Relaxed surfaces of Zr3Sc2N4 (C2/m)

Miller indices refer to the conventional cell with roughly a = 10.7 Å, b = 3.2 Å, c = 7.9 Å, beta = 119.6°. A slab's termination, or an adsorbate's site, needn't be the most stable one. Unless it was free, the lattice is the bulk crystal's, which may come from another functional.

A (31-2) slab (20 N, 10 Sc and 15 Zr atoms), relaxed in r2SCAN:
45
Lattice="7.1385 0 0 -0.0765 7.2585 0 0 0 24.411" pbc="T T F"
N 3.553 3.597 7.526
Sc 5.611 4.463 7.508
N 2.151 0.697 7.598
N 0.621 5.014 7.602
N 4.947 6.529 7.573
Zr 4.204 1.414 7.701
Zr 1.471 2.924 7.727
Zr 2.811 5.763 7.741
Sc -0.017 7.105 7.69
Sc 4.939 6.559 9.821
Zr 2.139 0.665 9.927
N 4.31 1.419 9.871
N 1.371 2.833 9.91
Zr 3.528 3.584 9.901
Zr 0.693 5.034 9.931
N 2.837 5.776 9.903
N 7.05 7.174 9.914
Sc 6.446 2.014 9.998
Sc 4.252 1.479 12.075
N 2.174 0.665 12.204
N 6.382 2.089 12.201
Zr 1.411 2.828 12.206
N 3.579 3.566 12.21
N 0.649 4.99 12.207
Zr 2.781 5.726 12.184
Zr -0.035 7.188 12.227
Sc 5.709 4.177 12.336
Sc 3.515 3.641 14.413
Zr 2.129 0.621 14.48
Zr 6.433 2.071 14.51
N 1.451 2.822 14.501
N 5.651 4.236 14.54
Zr 0.684 4.991 14.484
N 2.835 5.739 14.497
N 7.047 7.138 14.508
Sc 4.946 6.355 14.59
Zr 1.352 2.731 16.684
Zr 5.757 4.242 16.71
Sc 2.763 5.809 16.721
Zr -0.065 7.15 16.67
N 2.201 0.641 16.809
N 0.672 4.958 16.813
N 4.938 6.384 16.838
Sc 4.35 1.192 16.903
N 6.407 2.058 16.885

A (001) slab (8 N, 4 Sc and 6 Zr atoms), relaxed in r2SCAN:
18
Lattice="3.233 0 0 -1.6165 5.4013 0 0 0 27.1525" pbc="T T F"
Sc 0 2.984 7.563
N 1.616 4.312 8.103
Zr 1.616 0.364 8.791
N 0 1.907 9.435
Zr 1.616 3.347 10.19
N 0 4.856 10.836
Zr 0 0.946 11.478
N 1.616 2.381 12.246
Sc 0 3.779 12.839
Sc 1.616 1.623 14.314
N 0 3.02 14.907
Zr 1.616 4.455 15.675
N 1.616 0.546 16.317
Zr 0 2.054 16.963
N 1.616 3.494 17.717
Zr 0 5.038 18.362
N 0 1.09 19.049
Sc 1.616 2.418 19.59

A (101) slab (20 N, 10 Sc and 15 Zr atoms), relaxed in r2SCAN:
45
Lattice="3.233 0 0 0 16.3448 0 0 0 24.0962" pbc="T T F"
Sc 1.616 8.388 7.543
N 0 9.857 7.472
N 0 13.086 7.547
N 0 3.18 7.557
Sc 1.616 4.622 7.562
N 0 16.305 7.56
Zr 1.616 1.546 7.741
Zr 1.616 11.501 7.659
Zr 1.616 14.731 7.683
N 1.616 4.896 9.728
N 1.616 8.168 9.695
Sc 0 3.397 9.822
Zr 0 6.517 9.791
Zr 0 9.789 9.806
N 1.616 11.417 9.802
N 1.616 14.682 9.831
Zr 0 13.057 9.867
Sc 0 16.194 9.87
N 0 0.03 12.03
N 0 3.264 12.038
Zr 1.616 4.883 12.048
Zr 1.616 8.129 11.972
Sc 1.616 11.262 12.03
Zr 1.616 1.637 12.124
N 0 6.503 12.058
N 0 9.736 12.066
Sc 1.616 14.849 12.066
Sc 0 9.917 14.226
Zr 0 13.054 14.23
Zr 0 3.249 14.305
Sc 0 6.369 14.275
N 1.616 11.429 14.265
N 1.616 14.694 14.294
Zr 0 16.322 14.29
N 1.616 1.598 14.401
N 1.616 4.871 14.369
Zr 1.616 8.22 16.355
Zr 1.616 11.38 16.414
Zr 1.616 14.61 16.438
Sc 1.616 5.144 16.534
N 0 6.586 16.539
N 0 9.806 16.536
N 0 13.025 16.549
Sc 1.616 1.379 16.553
N 0 16.254 16.624

A (201) slab (16 N, 8 Sc and 12 Zr atoms), relaxed in r2SCAN:
36
Lattice="3.233 0 0 1.6165 11.6563 0 0 0 26.9466" pbc="T T F"
Sc 3.233 1.005 7.565
N 3.233 11.267 7.857
Zr 1.616 9.699 8.355
N 3.233 8.124 8.454
Zr 1.616 6.61 8.86
N 3.233 4.981 9.06
Zr 1.616 3.426 9.313
N 3.233 1.754 9.6
Sc 1.616 0.297 9.994
Sc 3.233 8.431 10.745
N 1.616 6.946 10.99
Zr 3.233 5.357 11.302
N 1.616 3.741 11.535
Zr 3.233 2.175 11.862
N 1.616 0.567 12.176
Zr 1.616 10.62 12.559
N 3.233 9.033 12.836
Sc 1.616 7.546 13.154
Sc 1.616 4.039 13.792
N 3.233 2.552 14.11
Zr 1.616 0.964 14.387
N 1.616 11.018 14.771
Zr 3.233 9.41 15.084
N 1.616 7.844 15.412
Zr 3.233 6.227 15.645
N 1.616 4.639 15.957
Sc 3.233 3.154 16.202
Sc 1.616 11.288 16.952
N 3.233 9.831 17.347
Zr 1.616 8.158 17.634
N 3.233 6.604 17.887
Zr 1.616 4.975 18.087
N 3.233 3.461 18.493
Zr 1.616 1.886 18.592
N 3.233 0.318 19.089
Sc 3.233 10.58 19.381

A (401) slab (24 N, 12 Sc and 18 Zr atoms), relaxed in r2SCAN with the first 21 atoms held:
54
Lattice="3.233 0 0 1.6165 19.1945 0 0 0 27.1714" pbc="T T F"
N 3.233 10.862 11.429
Zr 3.233 3.946 11.666
N 1.616 16.225 11.904
Sc 1.616 9.468 11.994
N 1.616 2.417 12.209
Zr 3.233 14.679 12.409
Zr 3.233 0.911 12.844
N 1.616 13.173 13.043
Sc 1.616 6.122 13.258
N 3.233 18.56 13.348
Zr 3.233 11.644 13.586
N 3.233 4.728 13.824
Sc 1.616 17.165 13.913
N 1.616 10.114 14.129
Zr 1.616 3.181 14.328
Zr 3.233 8.609 14.763
N 3.233 1.676 14.962
Sc 1.616 13.819 15.177
N 1.616 7.063 15.267
Zr 1.616 0.147 15.505
N 3.233 12.425 15.743
Sc 3.233 2.08 7.588
Zr 1.616 7.608 7.99
N 1.616 0.753 8.093
N 3.233 6.185 8.409
Zr 1.616 18.467 8.813
Zr 1.616 4.712 8.981
N 3.233 16.95 9.174
Sc 3.233 9.943 9.441
N 3.233 3.12 9.505
Zr 1.616 15.522 9.836
N 1.616 8.54 9.97
Sc 1.616 1.774 10.107
N 3.233 13.937 10.282
Zr 3.233 7.01 10.557
Zr 1.616 12.492 10.87
N 1.616 5.435 11.101
Sc 3.233 17.629 11.39
Sc 3.233 5.662 15.781
N 1.616 17.824 16.132
Zr 1.616 10.81 16.326
N 3.233 9.357 16.884
Zr 3.233 16.321 16.863
Sc 3.233 2.345 17.052
N 1.616 14.727 17.142
Zr 1.616 7.779 17.333
N 1.616 1.026 17.664
Sc 3.233 13.347 17.677
N 3.233 6.362 17.998
Zr 1.616 18.583 18.33
Zr 1.616 4.849 18.353
N 3.233 17.325 18.608
N 3.233 3.374 19.068
Sc 1.616 2.064 19.578

A (20-5) slab (28 N, 14 Sc and 21 Zr atoms), relaxed in r2SCAN:
63
Lattice="3.233 0 0 -1.6165 23.9472 0 0 0 29.569" pbc="T T F"
Sc 0 4.44 7.715
N 1.616 5.62 8.451
Sc 1.616 9.766 9.095
N 0 3.091 9.268
Zr 0 6.883 9.515
N 0 10.89 9.985
Zr 1.616 4.236 10.283
N 1.616 8.21 10.589
Sc 0 14.958 10.655
Zr 0 1.655 10.753
Zr 1.616 12.096 11.061
N 0 5.502 11.285
N 1.616 16.075 11.565
Zr 0 9.384 11.718
N 1.616 2.694 11.907
N 0 13.396 12.135
Sc 1.616 20.111 12.17
Zr 1.616 6.731 12.275
Zr 0 17.262 12.637
N 1.616 10.632 12.763
Sc 0 3.857 12.898
N 0 21.22 13.067
Zr 1.616 14.557 13.287
N 0 7.864 13.424
Sc 1.616 1.344 13.628
N 1.616 18.522 13.706
Zr 0 11.877 13.788
Zr 1.616 22.42 14.145
Sc 1.616 9.023 14.388
N 0 15.813 14.359
N 0 2.507 14.63
Zr 0 19.74 14.785
N 1.616 13.026 14.939
Sc 0 6.51 15.181
N 0 23.667 15.21
Zr 1.616 17.06 15.424
Zr 1.616 3.656 15.781
Sc 0 14.188 15.941
N 1.616 20.958 15.863
N 1.616 7.669 16.145
Zr 0 0.976 16.282
N 0 18.26 16.502
Sc 1.616 11.675 16.671
N 0 4.901 16.806
Zr 0 22.218 16.932
Zr 0 8.802 17.294
N 1.616 2.136 17.434
Sc 1.616 19.369 17.399
N 0 12.839 17.662
Zr 1.616 6.149 17.851
N 1.616 23.405 18.004
N 1.616 10.031 18.284
Zr 0 3.436 18.508
Zr 1.616 13.878 18.816
Sc 1.616 0.574 18.914
N 0 7.322 18.98
Zr 0 11.297 19.286
N 1.616 4.643 19.584
Zr 1.616 8.649 20.054
N 1.616 12.442 20.301
Sc 0 5.767 20.474
N 0 9.912 21.118
Sc 1.616 11.093 21.854

A (31-1) slab (20 N, 10 Sc and 15 Zr atoms), relaxed in r2SCAN:
45
Lattice="7.1385 0 0 2.1198 6.9424 0 0 0 26.7181" pbc="T T F"
Sc 7.614 4.649 7.469
N 7.663 6.684 7.814
Zr 5.617 1.906 8.157
N 5.676 4.284 8.232
Zr 5.693 6.51 8.727
N 3.62 1.876 8.828
Zr 3.67 4.159 9.081
N 3.578 6.43 9.333
Sc 1.525 1.676 9.528
Sc 8.618 6.433 9.799
N 6.486 1.713 10.127
Zr 6.436 4.001 10.464
N 6.482 6.279 10.71
Zr 4.333 1.608 10.997
N 4.293 3.906 11.205
Zr 4.338 6.195 11.49
N 2.168 1.523 11.697
Sc 2.23 3.702 12.014
Sc 7.173 1.573 12.251
N 7.241 3.748 12.617
Zr 7.172 6.028 12.851
N 5.113 1.365 13.104
Zr 5.072 3.65 13.359
N 5.03 5.936 13.614
Zr 2.971 1.273 13.867
N 2.903 3.553 14.101
Sc 2.97 5.728 14.467
Sc 7.913 3.599 14.704
N 7.976 5.778 15.021
Zr 5.805 1.106 15.229
N 5.85 3.395 15.513
Zr 5.81 5.693 15.721
N 3.661 1.022 16.009
Zr 3.707 3.3 16.254
N 3.657 5.588 16.591
Sc 1.526 0.868 16.92
Sc 8.618 5.625 17.19
N 6.566 0.871 17.385
Zr 6.473 3.142 17.637
N 6.523 5.425 17.89
Zr 4.45 0.791 17.991
N 4.468 3.017 18.486
Zr 4.527 5.395 18.561
N 2.481 0.617 18.904
Sc 2.529 2.652 19.249

A (51-3) slab (24 N, 12 Sc and 18 Zr atoms), relaxed in r2SCAN:
54
Lattice="7.1385 0 0 -0.8086 9.6874 0 0 0 25.008" pbc="T T F"
Zr 4.091 8.742 7.605
N 2.152 8.081 7.76
N 4.937 6.851 7.984
Sc 0.055 7.427 7.977
Sc 5.626 4.836 8.44
N 0.617 5.398 8.401
Zr 2.813 6.082 8.401
N 3.558 3.99 8.674
Zr 1.448 3.405 9.015
Zr 4.195 1.993 9.285
N 2.141 1.277 9.448
Sc 0.056 0.483 9.618
N 4.211 9.515 9.623
Zr 2.059 8.832 9.899
N -0.076 8.095 10.059
Sc 4.955 7.438 10.179
N 2.827 6.7 10.459
Zr 0.686 5.996 10.665
Zr 3.543 4.58 10.987
N 1.382 3.847 11.114
N 4.303 2.454 11.43
Sc 6.438 3.079 11.429
Zr 2.129 1.732 11.699
Sc 4.997 0.382 11.801
N -0.027 1.02 11.769
N 2.092 9.328 12.122
Zr -0.036 8.62 12.329
Zr 2.782 7.197 12.679
N 0.654 6.489 12.886
N 3.581 5.11 13.239
Sc 5.696 5.748 13.207
Zr 1.425 4.398 13.309
Sc 4.255 3.051 13.579
N 6.39 3.676 13.577
N 2.172 2.283 13.894
Zr 0.012 1.55 14.021
Zr 2.869 0.134 14.343
N -0.081 9.117 14.549
Sc 4.929 8.38 14.829
N 2.822 7.722 14.949
Zr 0.687 6.986 15.109
Sc 3.499 5.647 15.39
N 5.673 6.302 15.385
N 1.413 4.853 15.56
Zr 6.498 4.137 15.723
Zr 2.107 2.725 15.993
N -0.003 2.14 16.334
Zr 0.741 0.048 16.607
N 2.937 0.732 16.607
Sc 5.067 1.294 16.568
Sc 2.691 8.39 17.031
N 4.947 8.966 17.024
N 0.594 7.737 17.248
Zr 5.793 7.076 17.403
